Relaxed surfaces of Ni4GeB (Pnma)

Miller indices refer to the conventional cell with roughly a = 6.2 Å, b = 2.8 Å, c = 14.4 Å. A slab's termination, or an adsorbate's site, needn't be the most stable one. Unless it was free, the lattice is the bulk crystal's, which may come from another functional.

A (114) slab (20 B, 20 Ge and 80 Ni atoms), relaxed in r2SCAN:
120
Lattice="6.7042 0 0 -1.7453 17.4569 0 0 0 23.5787" pbc="T T F"
Ge 2.692 1.795 7.021
Ge -0.059 4.136 7.049
B 1.478 8.067 7.191
Ni 4.316 3.531 7.354
Ni -0.468 8.094 7.414
Ni 2.154 9.862 7.359
Ge 4.463 9.653 7.506
B -0.464 15.184 7.462
Ni 0.819 16.754 7.451
Ni 0.357 1.822 7.563
Ni 5.23 5.871 7.6
Ni 1.147 6.192 7.624
Ni 4.174 11.957 7.716
Ge 1.805 12.239 7.746
Ni 4.272 14.424 7.664
Ni 4.65 0.753 7.802
Ni 3.288 7.551 7.803
Ni 4.935 16.709 7.761
Ni -0.175 10.739 7.854
Ni -0.366 13.229 7.853
B 3.311 5.496 8.075
B 2.949 16.257 8.058
Ni 1.982 3.901 8.248
Ni 1.7 14.638 8.265
B -0.2 6.888 8.987
Ge 1.434 0.436 9.145
Ge 5.488 2.579 9.154
Ni 1.216 8.421 9.157
B 5.042 13.601 9.306
Ni 3.139 2.056 9.485
Ni -0.396 15.282 9.464
Ni 4.053 4.329 9.582
Ni -0.094 4.857 9.594
Ni 2.96 10.58 9.569
Ni 3.105 13.023 9.64
Ni 5.534 8.952 9.687
Ni 1.748 16.822 9.715
Ni 2.152 5.98 9.807
Ni 4.689 6.553 9.769
Ni 3.711 15.331 9.758
Ni 5.89 0.328 9.933
Ni 5.202 11.641 9.866
Ge 0.604 10.601 10.034
Ge 3.313 8.319 10.164
Ni 0.789 2.526 10.287
B 2.173 4.001 10.314
Ni 0.586 13.121 10.263
B 1.791 14.846 10.296
Ni 0.051 6.972 11.01
B 5.472 5.337 11.257
B 3.827 12.025 11.283
Ni 5.066 13.695 11.342
Ge 4.136 1.013 11.401
Ni 1.739 0.489 11.47
Ge -1.594 16.186 11.475
Ni 5.377 3.225 11.663
Ni 3.501 4.998 11.746
Ni 1.664 9.049 11.683
Ni 1.937 11.474 11.727
Ni 2.698 2.763 11.833
Ni 3.992 10.043 11.756
Ni 0.462 15.175 11.822
Ni 0.821 4.537 11.916
Ni 2.516 13.744 11.851
Ni 2.789 16.169 11.895
Ni 4.46 7.272 12.108
Ge -0.657 9.032 12.103
Ge 2.062 6.748 12.178
Ni -0.613 11.523 12.237
B 0.727 2.424 12.322
B 0.626 13.193 12.296
Ni 6.148 0.79 12.569
B 4.025 3.761 13.265
Ni 5.409 5.235 13.291
B 2.662 10.373 13.283
Ni 3.867 12.097 13.316
Ge 1.14 16.899 13.414
Ge 3.849 14.617 13.544
Ni 0.308 7.433 13.646
Ni -0.749 13.577 13.712
Ni 1.509 1.208 13.81
Ni 4.046 1.781 13.772
Ni 0.742 9.887 13.821
Ni 2.706 8.397 13.864
Ni 1.348 12.195 13.938
Ni -1.081 16.266 13.892
Ni 6.293 2.904 13.985
Ni 2.146 3.433 13.997
Ni 1.493 14.638 14.01
Ni 3.06 5.705 14.094
Ni 4.849 9.936 14.115
B -0.588 11.617 14.272
Ge 0.711 5.182 14.425
Ge 4.765 7.325 14.434
Ni 3.237 16.797 14.422
B 6.399 0.873 14.592
Ni 4.217 3.86 15.33
Ni 2.754 10.58 15.313
B 2.888 2.265 15.503
B 1.504 8.961 15.521
Ni 4.819 11.989 15.726
Ni 4.628 14.479 15.725
Ni 2.91 0.21 15.775
Ni 1.548 7.009 15.777
Ni -0.482 8.509 15.817
Ge 2.648 12.979 15.833
Ni 0.181 10.794 15.915
Ni 0.279 13.261 15.863
Ni 5.051 1.569 15.955
Ni 0.969 1.89 15.979
Ni 5.841 5.939 16.016
Ni 3.634 8.464 16.127
B 4.917 10.034 16.117
Ge -0.01 15.565 16.073
Ni 1.883 4.23 16.224
Ni 2.299 15.356 16.219
Ni 4.921 17.124 16.165
B 2.975 17.151 16.388
Ge 6.257 3.625 16.529
Ge 3.506 5.966 16.557

A (210) slab (20 B, 20 Ge and 80 Ni atoms), relaxed in r2SCAN:
120
Lattice="8.3594 0 0 0 14.0126 0 0 0 23.4304" pbc="T T F"
Ge 0.412 2.799 6.913
Ge 4.591 4.208 6.913
Ni 6.714 7.799 7.069
Ni 2.534 13.22 7.069
Ni 2.759 2.761 7.253
Ni 6.939 4.246 7.253
B 4.741 7.86 7.307
B 0.561 13.159 7.307
Ni 3.041 8.963 7.575
Ni 7.221 12.056 7.575
Ni 5.046 1.967 7.695
Ni 0.866 5.039 7.695
Ni 0.796 7.564 7.727
Ge 7.91 9.681 7.662
Ge 3.731 11.338 7.662
Ni 4.975 13.455 7.727
Ni 7.27 0.484 7.762
Ni 3.09 6.522 7.762
Ni 5.47 9.779 7.81
Ni 1.29 11.24 7.81
B 3.441 0.825 7.887
B 7.621 6.181 7.887
Ni 1.355 0.952 8.107
Ni 5.535 6.054 8.107
Ge 6.877 2.617 8.94
Ge 2.697 4.39 8.94
B 2.513 7.85 9.129
B 6.693 13.169 9.129
Ni 4.586 7.927 9.247
Ni 0.406 13.092 9.247
Ni 0.84 2.973 9.43
Ni 5.02 4.033 9.43
Ni 7.191 7.55 9.526
Ni 3.011 13.469 9.526
Ni 3.163 2 9.571
Ni 7.343 5.006 9.571
Ni 0.981 9.102 9.638
Ni 5.16 11.917 9.638
Ni 5.316 0.578 9.832
Ni 1.137 6.429 9.832
Ni 3.399 9.99 9.808
Ni 7.579 11.029 9.808
Ge 5.803 9.61 10.139
Ge 1.623 11.409 10.139
B 1.602 0.834 10.182
Ni 7.919 0.989 10.215
Ni 3.74 6.017 10.215
B 5.781 6.172 10.182
Ni 2.659 7.933 11.131
Ni 6.839 13.086 11.131
B 0.63 7.824 11.214
B 4.809 13.195 11.214
Ge 4.712 2.581 11.251
Ge 0.532 4.426 11.251
Ni 7.061 2.942 11.383
Ni 2.881 4.064 11.383
Ni 7.459 9.058 11.649
Ni 3.28 11.961 11.649
Ni 3.305 0.552 11.74
Ni 7.485 6.454 11.74
Ni 5.257 7.559 11.69
Ni 1.077 13.46 11.69
Ni 1.103 2.051 11.781
Ni 5.282 4.955 11.781
Ni 1.501 9.949 12.047
Ni 5.681 11.07 12.047
B 7.933 0.818 12.216
B 3.753 6.189 12.216
Ge 3.85 9.587 12.18
Ge 8.03 11.432 12.18
Ni 5.903 0.927 12.3
Ni 1.723 6.079 12.3
B 6.96 7.841 13.249
Ni 0.643 7.996 13.215
Ni 4.823 13.023 13.215
B 2.781 13.178 13.249
Ge 2.759 2.604 13.291
Ge 6.939 4.402 13.291
Ni 5.163 2.983 13.623
Ni 0.983 4.023 13.623
Ni 3.246 7.584 13.598
Ni 7.425 13.435 13.598
Ni 7.582 2.096 13.793
Ni 3.402 4.911 13.793
Ni 1.371 0.544 13.905
Ni 5.551 6.462 13.905
Ni 5.399 9.007 13.859
Ni 1.219 12.012 13.859
Ni 7.722 9.98 14.001
Ni 3.542 11.039 14.001
Ni 3.977 0.921 14.184
Ni 8.156 6.086 14.184
B 6.049 0.844 14.301
B 1.87 6.162 14.301
Ge 1.686 9.623 14.491
Ge 5.865 11.396 14.491
Ni 7.207 7.959 15.323
Ni 3.027 13.06 15.323
B 5.121 7.831 15.544
B 0.941 13.188 15.544
Ni 3.092 2.773 15.62
Ni 7.272 4.234 15.62
Ni 7.767 0.557 15.704
Ni 3.587 6.449 15.704
Ni 1.292 7.49 15.668
Ni 3.516 8.973 15.735
Ni 7.696 12.046 15.735
Ni 5.472 13.529 15.668
Ge 0.652 2.675 15.768
Ge 4.832 4.331 15.768
Ni 5.521 1.957 15.855
Ni 1.341 5.049 15.855
B 3.821 0.853 16.123
B 8.001 6.153 16.123
Ni 5.803 9.767 16.178
Ni 1.623 11.252 16.178
Ni 1.848 0.793 16.361
Ni 6.028 6.214 16.361
Ge 8.15 9.805 16.517
Ge 3.971 11.214 16.517
